Relaxed crystal structures

Zr3Co3Sb3H2 (P-62m), relaxed in r2SCAN:
{"group": "P-62m", "cell": {"a": 6.999, "c": 3.836}, "sites": [["Zr", "3f", 0.3813, 0, 0], ["Co", "1a", 0, 0, 0], ["Co", "2d", "1/3", "2/3", 0.5], ["Sb", "3g", 0.7184, 0, 0.5], ["H", "2c", "1/3", "2/3", 0]]}

Zr6Co23 (Fm-3m), relaxed in r2SCAN:
{"group": "Fm-3m", "cell": {"a": 11.482}, "sites": [["Zr", "24e", 0.2884, 0, 0], ["Co", "4a", 0, 0, 0], ["Co", "24d", 0, 0.25, 0.25], ["Co", "32f", 0.1221, 0.1221, 0.1221], ["Co", "32f", 0.3259, 0.3259, 0.3259]]}

Co3H (P63/mmc), relaxed in r2SCAN:
{"group": "P6_3/mmc", "cell": {"a": 2.532, "c": 12.18}, "sites": [["Co", "2c", "1/3", "2/3", 0.25], ["Co", "4f", "1/3", "2/3", 0.5889], ["H", "2a", 0, 0, 0]]}

Co4H (P-3m1), relaxed in r2SCAN:
{"group": "P-3m1", "cell": {"a": 2.517, "c": 8.106}, "sites": [["Co", "2d", "1/3", "2/3", 0.134], ["Co", "2d", "1/3", "2/3", 0.6237], ["H", "1a", 0, 0, 0]]}
